Relaxed structures: amorphous Si79Ti16Mg5 oxide

A learned potential made each cell by melting and quenching, and DFT then relaxed it at 0 K.

A cell of the glass, with its volume free (Mg2O66Si27Ti5), relaxed in r2SCAN+rVV10:
100
Lattice="11.4663 0 0 0 11.4663 0 0 0 11.4663" pbc="T T T"
O 2.026 0.907 0.216
O 6.868 7.053 0.165
O 9.478 2.492 0.525
O 8.085 9.325 0.488
O 4.586 1.498 0.615
O 3.757 10.423 0.566
Si 9.446 0.861 0.689
O 6.881 2.715 0.707
O 8.148 4.92 0.84
Si 2.211 7.179 0.755
O 0.662 7.003 0.922
O 10.944 0.334 1.004
O 3.15 5.842 1.036
Si 8.287 3.317 1.229
Si 7.441 8.076 1.289
Si 1.022 0.506 1.455
Si 5.51 2.442 1.524
O 2.822 8.27 1.819
O 8.382 0.61 1.878
O 4.745 3.813 1.877
Si 3.054 9.839 1.914
O 8.583 7.261 2.147
Mg 10.736 7.327 2.135
O 6.163 8.545 2.149
O 1.651 10.638 2.126
Si 3.59 4.905 2.261
O 1.085 1.704 2.533
O 2.276 4.06 2.714
O 10.419 5.36 2.744
O 8.415 3.607 2.816
O 6.038 1.671 2.866
Ti 8.407 5.467 3.02
O 4.162 10.174 3.046
Si 7.371 0.709 3.134
Si 5.647 9.588 3.282
O 6.775 10.714 3.392
Si 1.931 2.682 3.477
O 4.155 5.767 3.523
O 6.74 5.614 3.718
O 11.098 8.409 3.667
O 3.224 2.006 4.143
O 8.259 1.251 4.336
Ti 11.055 4.959 4.366
O 0.777 3.227 4.563
Si 5.352 5.469 4.588
O 5.528 8.835 4.672
O 9.202 5.804 4.765
O 0.621 6.285 4.833
Si 0.102 7.876 5.062
O 5.095 3.975 5.181
Ti 4.672 2.224 5.342
O 6.119 1.208 5.705
Si 7.72 1.652 5.831
O 5.407 6.551 5.819
O 7.699 7.813 5.797
Si 6.089 8.038 5.909
O 1.291 8.629 5.874
Si 8.963 6.857 5.994
O 10.637 4.147 6.104
O 10.318 7.679 6.143
Si 0.342 3.021 6.185
O 7.826 3.181 6.189
O 11.257 1.536 6.437
O 8.648 0.714 6.804
O 3.778 1.939 6.878
O 1.591 3.637 7.003
O 5.799 8.975 7.204
Mg 9.133 3.866 7.337
O 8.62 5.881 7.309
Si 1.569 8.97 7.428
Si 10.04 1.149 7.556
O 2.09 10.505 7.652
Ti 2.797 2.807 8.077
O 2.683 7.995 8.077
O 6.222 5.035 8.204
O 0.161 8.8 8.228
O 10.557 11.255 8.263
O 9.858 2.474 8.41
Si 7.484 6.013 8.477
O 1.595 1.716 8.834
O 7.081 7.517 8.769
Si 6.168 8.862 8.783
O 4.053 3.632 9.141
Si 10.971 9.964 9.135
Ti 1.982 0.002 9.181
O 4.12 6.198 9.21
Si 5.02 4.889 9.329
Si 3.519 7.669 9.423
O 7.098 9.975 9.521
O 4.783 8.694 9.585
O 3.69 0.269 9.822
O 8.203 5.487 9.831
O 9.678 9.337 9.877
O 0.714 10.507 10.099
Si 8.379 10.055 10.533
O 2.603 7.718 10.727
O 5.829 4.851 10.754
O 8.819 0.12 10.855
Si 7.226 5.575 11.135
Si 3.589 0.435 11.422

A cell of the glass, with its volume free (MgO67Si27Ti6), relaxed in r2SCAN+rVV10:
101
Lattice="11.6716 0 0 0 11.6716 0 0 0 11.6716" pbc="T T T"
O 6.901 9.16 0.421
O 4.191 4.249 0.638
O 7.559 4.341 0.559
Ti 3.617 5.972 0.56
O 4.744 7.425 0.601
Si 7.293 10.714 0.578
O 0.509 5.847 1.039
O 0.526 1.299 1.098
Si 6.096 8.02 1.237
O 5.301 1.998 1.322
O 9.646 5.728 1.265
O 7.181 6.826 1.344
Si 8.063 5.504 1.534
O 2.763 2.313 1.777
Si 4.186 3.08 1.776
Si 11.006 5.8 2.143
O 7.525 11.225 2.104
O 3.218 5.958 2.329
Si 1.503 1.51 2.361
O 5.657 8.714 2.65
O 11.01 7.149 3.029
O 1.943 0.115 3.068
O 7.941 5.102 3.095
O 4.381 3.783 3.217
O 11.203 4.568 3.17
O 0.731 2.313 3.522
Si 3.487 5.089 3.728
Ti 7.772 11.471 3.858
Si 0.596 3.799 4.138
O 2.006 4.547 4.165
O 7.108 7.377 4.218
Si 6.18 8.678 4.172
Si 7.895 6.008 4.427
O 9.511 11.291 4.355
O 6.988 1.291 4.578
Si 10.67 7.274 4.61
O 2.779 9.844 4.612
O 6.956 10.038 4.561
Si 1.873 11.2 4.573
O 10.314 8.815 4.834
O 4.18 5.853 4.902
O 9.381 6.349 4.966
O 0.365 10.823 4.985
Si 10.518 10.354 5.223
O 4.985 8.505 5.264
O 7.024 5.11 5.47
O 0.262 6.783 5.497
O 2.504 0.549 5.684
O 0.052 3.642 5.657
Si 3.643 9.221 5.833
O 9.162 3.679 6.035
Si 6.57 1.418 6.15
O 5.02 1.061 6.337
Mg 5.358 6.408 6.271
Si 10.561 3.136 6.641
Si 7.731 4.153 6.587
O 2.858 8.037 6.593
O 10.403 1.526 6.702
Si 3.668 0.342 6.811
O 6.763 2.893 6.801
O 10.104 10.461 6.799
O 7.583 0.418 6.939
Ti 1.33 7.138 6.926
O 3.956 10.409 6.893
O 6.927 7.367 6.997
Ti 9.323 0.281 7.431
O 7.937 5.074 7.877
O 0.312 8.219 7.909
O 1.868 5.754 7.986
O 4.801 5.406 8.06
Si 7.777 6.709 8.144
O 3.21 0.933 8.236
O 10.797 3.637 8.161
O 9.288 7.187 8.502
Ti 3.095 5.119 9.131
O 9.388 0.448 9.219
Ti 10.678 8.098 9.174
O 2.899 3.342 9.308
Si 5.728 5.538 9.439
O 6.854 6.69 9.521
Si 3.145 1.752 9.63
O 9.958 9.621 9.706
Si 10.582 3.599 9.764
O 6.379 4.134 9.88
O 9.015 3.619 10.137
O 11.336 4.891 10.339
O 4.425 5.835 10.35
Si 9.824 11.076 10.383
O 1.924 1.145 10.504
O 4.519 1.605 10.457
O 11.277 2.342 10.479
O 11.576 7.416 10.609
Si 7.559 3.557 10.816
O 2.122 5.844 10.809
O 11.298 11.46 10.919
O 7.117 2.033 11.076
Si 0.514 6.007 11.101
Si 0.448 1.158 11.164
Si 5.701 1.391 11.536
O 8.693 11.024 11.515
O 6.013 11.491 11.641

A cell of the glass, with its volume free (Mg2O66Si27Ti5), relaxed in r2SCAN+rVV10:
100
Lattice="11.4415 0 0 0 11.4415 0 0 0 11.4415" pbc="T T T"
O 6.722 4.931 0.042
Si 7.225 6.465 0.178
O 2.472 9.965 0.296
Si 2.446 6.147 0.495
O 4.062 6.309 0.594
O 11.291 2.948 0.695
O 8.739 6.47 0.729
Si 6.035 0.932 0.772
Si 9.69 2.677 0.847
Si 5.843 3.852 0.833
O 6.599 2.442 0.951
O 6.37 7.227 1.332
O 9.077 3.998 1.567
O 11.069 5.726 1.554
O 9.466 1.367 1.783
Si 9.477 5.562 1.845
Si 4.826 7.193 1.755
O 4.265 8.711 1.762
Si 3.041 9.752 1.788
O 2.05 6.207 2.1
O 5.825 0.274 2.213
O 11.401 10.964 2.263
O 5.618 4.349 2.363
O 1.828 8.952 2.609
O 3.384 11.071 2.617
Si 0.675 5.588 2.768
Si 10.349 0.612 2.883
O 0.941 4.049 3.142
O 10.65 8.658 3.111
Si 0.455 9.697 3.137
O 4.509 6.608 3.239
Si 4.702 0.271 3.404
O 9.324 6.044 3.382
O 11.234 1.715 3.627
O 4.3 1.814 3.787
Mg 2.569 7.185 3.889
Ti 5.269 4.928 4.007
O 9.375 11.31 3.968
O 0.527 6.545 4.062
Si 0.611 2.928 4.256
Ti 10.148 7.499 4.365
O 3.718 4.221 4.625
O 0.903 10.14 4.627
O 5.165 10.96 4.688
O 1.958 2.309 4.846
O 8.4 8.136 4.821
O 6.622 6.083 4.903
Si 3.536 2.622 4.957
O 6.189 3.759 5.257
O 11.138 3.621 5.393
Si 9.284 0.241 5.548
Si 7.141 7.506 5.529
O 9.161 1.844 5.634
O 3.271 7.28 5.623
O 5.796 8.41 5.695
O 10.882 8.392 5.855
Si 0.164 9.825 6.044
Si 9.898 3.118 6.295
Mg 5.852 10.377 6.31
O 10.62 11.108 6.278
O 8.839 4.322 6.421
Ti 7.111 4.79 6.352
O 8.023 11.065 6.381
O 3.954 2.19 6.485
Si 4.359 7.98 6.488
O 3.919 9.503 6.914
O 7.537 6.903 7.023
O 1.248 9.866 7.25
O 1.613 2.225 7.643
O 10.425 2.666 7.738
Si 3.146 1.757 7.827
O 4.85 7.209 7.838
Si 2.735 10.059 7.88
Si 8.006 10.642 8.029
O 3.144 0.155 8.051
O 6.391 4.892 8.064
O 6.614 9.9 8.06
O 9.395 9.854 8.411
Si 0.274 2.179 8.55
Ti 6.426 6.629 8.494
O 8.12 0.591 8.928
O 0.058 0.664 9.086
O 3.819 2.367 9.175
O 2.777 9.219 9.259
Ti 10.671 10.539 9.54
O 0.491 3.295 9.694
O 7.047 7.11 10.151
O 0.356 9.324 10.249
Si 8.449 0.717 10.524
Si 1.887 8.966 10.59
Si 3.801 2.26 10.799
O 8.974 2.229 10.887
O 9.648 11.107 10.883
O 1.931 7.424 11.096
Si 1.094 3.326 11.179
O 2.264 2.206 11.325
O 7.167 0.189 11.352
O 4.64 0.988 11.357
O 4.481 3.591 11.436
O 1.803 4.779 11.395

A cell of the glass, with its volume free (Mg2O68Si27Ti6), relaxed in r2SCAN+rVV10:
103
Lattice="11.5766 0 0 0 11.5766 0 0 0 11.5766" pbc="T T T"
O 8.07 0.953 0.131
Ti 0.139 3.498 0.179
Si 3.83 7.257 0.205
Mg 2.64 10.358 0.188
O 10.172 2.567 0.483
O 5.058 8.131 0.8
O 10.008 6.324 1.097
O 7.917 8.116 1.136
O 2.957 6.656 1.434
O 6.506 10.729 1.423
Si 7.413 0.505 1.54
Ti 6.436 8.92 1.783
O 0.665 3.85 1.929
Si 9.214 7.47 1.894
O 1.952 10.591 1.908
O 6.608 1.79 2.131
O 10.217 8.703 2.237
O 8.693 0.125 2.444
Si 3.137 6.984 3.018
O 10.682 1.819 3.16
O 3.347 8.569 3.23
O 8.694 6.782 3.279
Si 5.784 2.278 3.441
Ti 0.533 2.886 3.417
O 4.847 3.617 3.353
Si 9.781 0.552 3.539
O 4.448 6.219 3.532
O 6.667 8.602 3.547
Ti 2.055 9.841 3.452
O 4.722 1.061 3.64
O 2.097 1.948 3.656
Si 10.644 9.297 3.693
O 10.822 10.906 3.693
O 1.898 6.458 3.896
O 0.569 8.816 4.025
Si 3.253 1.033 4.335
Si 4.887 4.918 4.346
O 6.871 2.654 4.615
O 6.459 5.214 4.632
Ti 8.019 7.796 4.58
O 2.743 11.097 4.567
O 9.408 8.949 4.709
O 8.984 4.374 4.825
O 8.913 0.778 4.878
O 11.521 3.803 4.891
O 11.12 6.39 4.977
Si 7.443 4.064 5.247
Si 1.133 6.698 5.302
Si 10.447 4.912 5.372
O 4.013 4.692 5.709
O 3.572 1.63 5.807
O 8.108 6.844 6.144
O 1.752 7.948 6.211
O 1.56 5.476 6.284
Si 8.77 0.459 6.427
O 1.116 1.011 6.717
O 7.136 4.119 6.827
O 7.706 10.845 6.789
Si 2.857 4.761 6.883
O 10.131 5.198 6.949
O 10.213 0.095 7.006
Si 2.534 1.741 7.009
O 0.456 9.971 7.01
O 8.35 1.799 7.234
O 2.356 3.283 7.36
Si 9.078 6.368 7.369
Si 0.147 11.499 7.422
Si 1.585 8.928 7.481
O 9.779 7.734 7.894
O 2.781 9.896 8.033
O 3.329 5.503 8.234
O 3.226 0.991 8.289
Si 7.101 4.555 8.385
Ti 6.947 10.498 8.41
O 5.144 10.561 8.442
O 8.212 5.721 8.575
Si 8.121 1.834 8.839
O 1.205 8.068 8.829
Si 3.648 11.037 8.806
O 5.74 5.175 8.907
O 0.351 0.1 9.033
O 7.274 0.481 9.193
O 7.407 3.211 9.243
O 7.789 9.04 9.175
Si 9.304 8.453 9.27
Si 4.246 4.997 9.511
O 10.235 9.749 9.518
O 9.507 1.688 9.657
O 3.927 3.544 10.017
Mg 2.938 1.957 10.163
Si 11.252 10.776 10.198
O 9.604 7.344 10.404
Si 1.325 8.309 10.414
O 3.404 11.391 10.372
O 11.11 4.951 10.724
O 4.117 6.155 10.674
O 0.899 9.861 10.81
O 1.261 2.437 10.985
O 2.847 8.411 11.045
Si 9.577 1.333 11.247
Si 10.671 6.412 11.198
O 0.483 7.278 11.264
O 10.581 0.044 11.375

A cell of the glass, with its volume free (Mg2O66Si27Ti5), relaxed in r2SCAN+rVV10:
100
Lattice="11.3001 0 0 0 11.3001 0 0 0 11.3001" pbc="T T T"
O 3.126 0.966 0.052
Si 6.662 1.895 0.125
O 0.132 4.52 0.323
O 8.169 7.223 0.259
O 3.418 4.874 0.428
O 3.266 7.662 0.387
O 8.222 2.161 0.455
Si 9.772 7.327 0.54
Si 0.501 2.983 0.73
O 10.126 8.891 0.766
Si 6.726 6.969 0.913
O 5.76 8.278 0.948
O 3.847 10.111 1.268
O 9.167 11.22 1.327
Si 4.202 8.546 1.351
Si 3.078 0.222 1.493
O 10.603 2.237 1.508
Si 9.17 1.512 1.604
O 5.954 1.7 1.563
O 1.825 3.074 1.671
Si 2.873 4.318 1.841
O 1.493 0.104 1.867
O 10.245 6.563 1.903
Si 9.631 9.826 1.988
O 2.004 5.524 2.508
O 6.971 6.513 2.457
O 4.142 3.764 2.715
O 3.774 0.95 2.783
O 8.451 9.031 2.814
Ti 0.266 5.796 2.938
O 3.933 8.052 2.883
Ti 5.052 2.22 3.007
O 10.806 10.137 3.045
O 8.614 1.679 3.106
Si 0.927 10.836 3.284
O 11.007 4.248 3.68
Ti 7.771 7.593 3.688
O 2.025 9.722 3.661
Si 3.303 8.893 4.103
O 6.396 2.349 4.313
O 0.797 0.643 4.439
O 0.529 6.842 4.359
Si 7.997 2.127 4.529
O 9.014 6.689 4.641
O 4.471 9.803 4.74
O 6.52 8.091 4.9
O 8.905 3.399 5.008
Si 10.472 3.772 5.133
O 2.733 7.953 5.305
Si 1.116 7.695 5.588
O 8.319 1.066 5.708
O 0.149 9.006 5.695
Si 5.676 9.249 5.654
O 0.204 2.737 5.832
Si 1.082 1.339 5.874
O 6.609 10.492 5.959
O 2.68 1.597 6.066
O 10.528 5.099 6.136
Si 9.347 6.257 6.169
O 9.125 9.987 6.454
Si 7.965 11.084 6.598
O 8.038 5.591 6.794
Si 10.343 9.037 6.904
O 1.252 7.04 7.038
O 4.998 8.651 7.023
O 0.575 0.468 7.137
O 5.426 5.585 7.083
O 9.768 7.52 7.066
O 2.805 4.841 7.303
O 4.838 3.091 7.442
Ti 3.815 1.62 7.53
Mg 0.932 5.161 7.456
Mg 2.961 8.039 7.494
O 2.371 9.834 7.63
Si 4.283 4.597 7.71
Si 6.856 5.85 7.815
O 5.013 0.39 8.106
O 7.632 0.092 8.158
O 11.045 9.573 8.248
Si 1.065 10.551 8.154
O 6.809 7.359 8.421
Si 5.497 8.297 8.565
O 2.775 1.937 8.939
O 11.123 4.667 8.909
Si 6.256 11.193 9.016
O 7.057 4.85 9.081
O 4.162 7.535 9.099
O 5.964 9.623 9.344
O 4.481 4.871 9.39
O 1.318 11.156 9.65
O 1.673 6.095 10.02
Si 2.018 1.204 10.176
Si 5.915 4.665 10.2
Si 0.15 5.429 10.234
O 6.416 0.662 10.425
Ti 3.34 6.274 10.536
O 10.517 6.715 10.566
O 0.852 2.178 10.693
O 5.991 3.214 10.808
O 5.933 5.866 11.296

A cell of the glass, with its volume free (MgO67Si27Ti6), relaxed in r2SCAN+rVV10:
101
Lattice="11.4192 0 0 0 11.4192 0 0 0 11.4192" pbc="T T T"
O 4.624 6.509 0.112
Si 6.115 7.142 0.136
O 8.025 2.616 0.236
O 4.088 10.424 0.209
O 6.059 8.712 0.53
Mg 4.645 3.059 0.588
O 2.308 8.467 0.687
O 1.416 0.934 0.904
O 10.66 2.31 0.97
Ti 7.078 1.29 1.164
O 7.028 6.288 1.153
Ti 3.228 6.978 1.201
O 2.129 5.572 1.39
O 8.305 9.833 1.486
O 10.607 11.079 1.557
Si 0.001 1.061 1.675
Si 6.771 9.425 1.779
O 5.965 2.305 1.863
O 3.54 3.168 2.215
O 5.908 10.731 2.218
Si 9.238 10.837 2.399
O 8.376 0.773 2.456
Si 7.454 6.787 2.612
Si 1.273 5.18 2.707
O 9.039 6.87 2.712
O 0.652 3.712 2.764
O 0.063 6.239 2.765
O 3.951 7.42 2.771
O 6.824 8.273 2.918
O 0.172 1.282 3.273
O 4.182 0.875 3.549
Si 3.704 2.452 3.622
Si 5.107 11.012 3.636
O 6.785 5.807 3.694
Si 10.237 6.543 3.728
O 9.604 10.179 3.853
Si 0.739 2.627 3.974
O 4.181 9.727 4.033
O 2.125 5.351 4.068
Si 4.017 8.14 4.233
O 2.257 2.406 4.45
O 9.791 5.262 4.635
O 10.647 7.848 4.585
O 6.384 11.092 4.639
O 4.706 3.161 4.742
Si 10.353 9.372 5.038
Si 6.487 6.524 5.106
O 5.216 7.5 5.09
O 2.688 7.703 5.065
O 11.188 3.108 5.198
Si 2.333 6.146 5.439
O 7.754 7.486 5.427
Si 9.907 3.998 5.641
O 0.282 10.118 5.574
O 8.544 3.106 5.855
Ti 4.879 4.189 6.197
O 6.3 5.348 6.17
O 3.5 5.353 6.225
Si 6.445 11.113 6.245
O 1.011 6.187 6.389
O 9.411 9.233 6.377
Si 8.006 8.512 6.649
O 7.496 0.808 6.723
O 4.896 11.359 6.664
O 6.89 9.658 6.848
O 10.048 4.647 7.149
Si 0.885 10.095 7.093
Si 8.373 2.095 7.152
O 2.313 10.886 7.236
O 9.925 1.775 7.524
O 3.991 8.975 7.465
O 0.955 8.571 7.582
Si 3.867 10.593 7.644
O 5.294 3.448 7.789
Si 1.022 6.988 7.811
O 7.947 7.466 7.929
O 11.259 10.786 8.114
O 2.529 6.776 8.416
O 5.185 6.877 8.356
O 7.668 2.68 8.508
Si 3.819 7.761 8.527
O 7.294 5.118 8.725
Ti 9.698 5.406 8.683
O 11.176 6.501 8.719
Si 6.742 6.66 8.713
Ti 10.932 0.967 8.803
Si 6.406 3.639 8.982
O 4.38 11.092 9.102
O 1.045 1.586 9.688
O 9.93 4.216 9.928
O 3.617 8.528 9.926
O 9.752 1.015 10.124
O 6.949 7.176 10.2
O 5.706 3.595 10.391
O 1.881 10.616 10.42
Si 4.654 0.17 10.632
Si 1.936 0.814 10.803
O 3.511 1.385 10.845
Ti 9.601 2.636 10.987
Si 2.914 9.496 11.02
O 6.123 0.583 11.052
